Relaxed structures: Pm-3m TmAu(110) on Cmcm HfGe2(010)

5 cells of TmAu(110) on 6 of HfGe2(010), with [1-12] along [102]; the film is strained by +1.2% and −4.0% in the plane and +1.7% along its normal. The learned potential PET-MAD placed the film on the substrate, for up to three pairs of terminations. DFT then relaxed up to 6 Å on each side of the interface, with the rest of the substrate held and the rest of the film rigid, and the same atoms of each slab alone.

The interface (25 Au, 48 Ge, 24 Hf and 25 Tm atoms), relaxed in r2SCAN+rVV10:
122
Lattice="7.4656 3.7797 0 -7.4656 7.5595 0 0 0 40.32" pbc="T T F"
Ge 0.933 1.887 7.385
Ge -2.8 5.667 7.385
Ge 0.933 5.667 7.385
Ge 4.666 5.667 7.385
Ge -2.8 9.447 7.385
Ge 0.933 9.447 7.385
Hf -0.936 3.778 7.545
Hf 2.797 3.778 7.545
Hf 6.53 3.778 7.545
Hf -4.669 7.557 7.545
Hf -0.936 7.557 7.545
Hf 2.797 7.557 7.545
Ge -0.935 1.887 9.515
Ge 2.798 1.887 9.515
Ge -4.667 5.667 9.515
Ge -0.935 5.667 9.515
Ge 2.798 5.667 9.515
Ge -0.935 9.447 9.515
Hf -2.799 3.775 10.239
Hf 0.933 3.775 10.239
Hf 4.666 3.775 10.239
Hf -6.532 7.555 10.239
Hf -2.799 7.555 10.239
Hf 0.933 7.555 10.239
Ge 0.933 1.89 12.369
Ge -0.933 3.78 12.377
Ge 2.8 3.78 12.377
Ge 6.532 3.78 12.377
Ge -2.8 5.67 12.369
Ge 0.933 5.67 12.369
Ge 4.666 5.67 12.369
Ge -4.666 7.559 12.377
Ge -0.933 7.559 12.377
Ge 2.8 7.559 12.377
Ge -2.8 9.449 12.369
Ge 0.933 9.449 12.369
Hf -0.933 1.89 14.526
Hf 2.8 1.89 14.526
Hf -4.666 5.67 14.526
Hf -0.933 5.67 14.526
Hf 2.8 5.67 14.526
Hf -0.933 9.449 14.526
Ge -2.8 3.78 15.222
Ge 0.933 3.78 15.222
Ge 4.666 3.78 15.222
Ge -6.532 7.559 15.222
Ge -2.8 7.559 15.222
Ge 0.933 7.559 15.222
Ge -0.941 3.78 17.046
Ge 2.816 3.768 17.032
Ge 6.515 3.795 17.033
Ge -4.659 7.563 17.046
Ge -0.949 7.562 16.996
Ge 2.815 7.562 16.996
Hf 0.947 5.659 17.595
Hf 0.916 9.466 17.599
Hf 0.933 1.892 17.703
Hf -2.8 5.673 17.726
Hf 4.652 5.684 17.754
Hf -2.787 9.44 17.758
Ge 0.93 7.56 19.56
Ge -4.711 5.583 19.841
Ge -0.893 5.757 19.846
Ge 2.692 1.843 19.876
Ge -0.831 1.947 19.873
Ge 4.665 3.789 19.887
Ge 0.987 3.856 19.901
Ge -6.585 7.491 19.915
Ge -2.728 3.816 19.99
Ge 2.791 5.757 19.972
Ge -2.874 7.524 19.988
Ge -0.921 9.369 19.973
Tm 4.147 2.222 22.249
Tm -0.611 4.358 22.279
Tm 5.243 5.3 22.282
Tm -4.95 6.957 22.286
Tm 0.956 7.554 22.259
Au 0.958 1.876 22.599
Au -3.557 4.212 22.631
Au 2.315 4.931 22.567
Au -1.992 7.087 22.623
Au -0.408 10.182 22.569
Au 4.68 3.763 24.844
Au 0.183 5.998 24.768
Au 1.713 9.101 24.775
Tm 0.192 0.397 24.907
Au -1.329 3.011 24.944
Tm 1.709 3.366 24.9
Tm 3.143 6.407 24.927
Au -4.238 8.317 24.942
Tm -1.245 8.692 24.92
Tm -2.784 5.661 24.958
Au 0.951 1.881 27.396
Tm 3.937 2.259 27.396
Au -3.528 4.149 27.396
Tm -0.542 4.527 27.396
Au 2.444 4.905 27.396
Tm 5.43 5.283 27.396
Tm -5.022 6.795 27.396
Au -2.035 7.173 27.396
Tm 0.951 7.551 27.396
Au -0.542 10.197 27.396
Tm 0.202 0.368 29.969
Tm 1.695 3.392 29.969
Tm -2.785 5.66 29.969
Tm 3.188 6.416 29.969
Tm -1.292 8.684 29.969
Au -1.289 3.017 30.166
Au 4.683 3.773 30.166
Au 0.204 6.04 30.166
Au -4.275 8.308 30.166
Au 1.697 9.064 30.166
Au 0.945 1.884 32.398
Au -3.535 4.152 32.398
Au 2.438 4.908 32.398
Au -2.042 7.176 32.398
Au -0.549 10.199 32.398
Tm 3.932 2.262 32.7
Tm -0.547 4.53 32.7
Tm 5.425 5.286 32.7
Tm -5.027 6.798 32.7
Tm 0.946 7.554 32.7

The strained slab of Pm-3m TmAu(110) alone (25 Au and 25 Tm atoms), relaxed in r2SCAN+rVV10:
50
Lattice="7.4656 3.7797 0 -7.4656 7.5595 0 0 0 24" pbc="T T F"
Tm 3.935 2.274 6.917
Tm -0.544 4.542 6.916
Tm 5.428 5.298 6.917
Tm -5.024 6.81 6.916
Tm 0.949 7.566 6.916
Au 0.948 1.896 7.16
Au -3.53 4.163 7.159
Au 2.442 4.92 7.16
Au -2.038 7.188 7.159
Au -0.545 10.211 7.16
Au -1.291 3.031 9.396
Au 4.682 3.786 9.395
Au 0.202 6.052 9.393
Au -4.277 8.321 9.396
Au 1.696 9.079 9.393
Tm 0.202 0.384 9.501
Tm 1.696 3.408 9.501
Tm -2.784 5.676 9.501
Tm 3.188 6.432 9.501
Tm -1.29 8.699 9.501
Au 0.95 1.895 11.989
Tm 3.936 2.273 11.989
Au -3.529 4.163 11.989
Tm -0.543 4.541 11.989
Au 2.443 4.919 11.989
Tm 5.429 5.297 11.989
Tm -5.022 6.809 11.989
Au -2.036 7.187 11.989
Tm 0.95 7.565 11.989
Au -0.543 10.211 11.989
Tm 0.201 0.383 14.563
Tm 1.694 3.406 14.563
Tm -2.785 5.674 14.563
Tm 3.187 6.43 14.563
Tm -1.292 8.698 14.563
Au -1.29 3.031 14.76
Au 4.683 3.787 14.76
Au 0.203 6.054 14.76
Au -4.276 8.322 14.76
Au 1.696 9.078 14.76
Au 0.944 1.898 16.991
Au -3.536 4.166 16.991
Au 2.437 4.922 16.991
Au -2.042 7.19 16.991
Au -0.549 10.213 16.991
Tm 3.931 2.276 17.294
Tm -0.548 4.544 17.294
Tm 5.424 5.3 17.294
Tm -5.027 6.812 17.294
Tm 0.945 7.568 17.294

The interface (25 Au, 48 Ge, 24 Hf and 25 Tm atoms), relaxed in r2SCAN+rVV10:
122
Lattice="7.4656 3.7797 0 -7.4656 7.5595 0 0 0 40.32" pbc="T T F"
Ge 0.933 1.896 7.249
Ge -2.8 5.676 7.249
Ge 0.933 5.676 7.249
Ge 4.665 5.676 7.249
Ge -2.8 9.456 7.249
Ge 0.933 9.456 7.249
Ge -0.93 3.79 7.269
Ge 2.803 3.79 7.269
Ge 6.535 3.79 7.269
Ge -4.663 7.57 7.269
Ge -0.93 7.57 7.269
Ge 2.803 7.57 7.269
Hf -0.933 1.889 9.557
Hf 2.8 1.889 9.557
Hf -4.666 5.669 9.557
Hf -0.933 5.669 9.557
Hf 2.8 5.669 9.557
Hf -0.933 9.449 9.557
Ge -2.8 3.778 9.918
Ge 0.933 3.778 9.918
Ge 4.666 3.778 9.918
Ge -6.532 7.558 9.918
Ge -2.8 7.558 9.918
Ge 0.933 7.558 9.918
Ge -0.933 3.78 11.812
Ge 2.8 3.78 11.812
Ge 6.532 3.78 11.812
Ge -4.666 7.559 11.812
Ge -0.933 7.559 11.812
Ge 2.8 7.559 11.812
Hf 0.933 1.89 12.508
Hf -2.8 5.67 12.508
Hf 0.933 5.67 12.508
Hf 4.666 5.67 12.508
Hf -2.8 9.449 12.508
Hf 0.933 9.449 12.508
Ge -0.933 1.89 14.666
Ge 2.8 1.89 14.666
Ge -2.8 3.78 14.657
Ge 0.933 3.78 14.657
Ge 4.666 3.78 14.657
Ge -4.666 5.67 14.666
Ge -0.933 5.67 14.666
Ge 2.8 5.67 14.666
Ge -6.532 7.559 14.657
Ge -2.8 7.559 14.657
Ge 0.933 7.559 14.657
Ge -0.933 9.449 14.666
Hf 2.845 3.744 16.816
Hf -0.944 3.84 16.795
Hf 6.534 3.791 16.777
Hf -0.904 7.496 16.796
Hf -4.688 7.594 16.821
Hf 2.803 7.578 16.814
Ge 1.005 5.623 17.546
Ge -2.83 5.722 17.534
Ge 0.822 1.952 17.622
Ge -2.655 9.392 17.624
Ge 4.724 5.666 17.704
Ge 0.856 9.46 17.688
Ge 2.846 1.906 19.247
Ge -0.906 5.673 19.4
Ge -4.698 5.821 19.505
Hf 4.92 3.642 19.681
Hf -2.895 3.807 19.698
Ge 2.919 5.506 19.741
Hf 1.111 7.495 19.691
Hf -6.681 7.735 19.664
Hf 0.94 3.744 19.824
Hf -2.724 7.614 19.876
Ge -0.688 9.355 20.436
Ge -1.04 2.009 20.458
Tm 2.928 1.964 22.203
Au 2.914 7.598 22.264
Tm -5.893 6.311 22.395
Tm -1.493 4.269 22.482
Tm 4.33 5.146 22.484
Au 1.384 4.611 22.602
Tm -0.126 7.266 22.584
Au 0.154 1.422 22.664
Au -3.013 6.931 22.66
Au -1.75 10.05 22.692
Au -5.256 8.009 24.812
Au 3.666 3.481 24.879
Au -2.215 2.74 25.013
Tm 0.75 3.102 24.984
Tm 6.685 3.863 25.021
Tm -3.798 5.314 24.985
Au -0.823 5.735 25.02
Tm 2.193 6.168 25.008
Tm -2.342 8.413 25.034
Au 0.658 8.791 25.026
Au -0.043 1.592 27.494
Tm 2.943 1.97 27.494
Tm -1.536 4.238 27.494
Au 1.45 4.616 27.494
Tm 4.436 4.994 27.494
Tm -6.015 6.506 27.494
Au -3.029 6.884 27.494
Tm -0.043 7.262 27.494
Au 2.943 7.64 27.494
Au -1.536 9.908 27.494
Tm 0.701 3.103 30.067
Tm 6.673 3.859 30.067
Tm -3.778 5.371 30.067
Tm 2.194 6.127 30.067
Tm -2.285 8.395 30.067
Au -2.283 2.728 30.264
Au 3.689 3.483 30.264
Au -0.79 5.751 30.264
Au -5.269 8.019 30.264
Au 0.703 8.775 30.264
Au -0.049 1.595 32.495
Au 1.444 4.619 32.495
Au -3.036 6.886 32.495
Au 2.937 7.643 32.495
Au -1.542 9.91 32.495
Tm 2.938 1.973 32.798
Tm -1.541 4.241 32.798
Tm 4.431 4.997 32.798
Tm -6.02 6.509 32.798
Tm -0.048 7.265 32.798
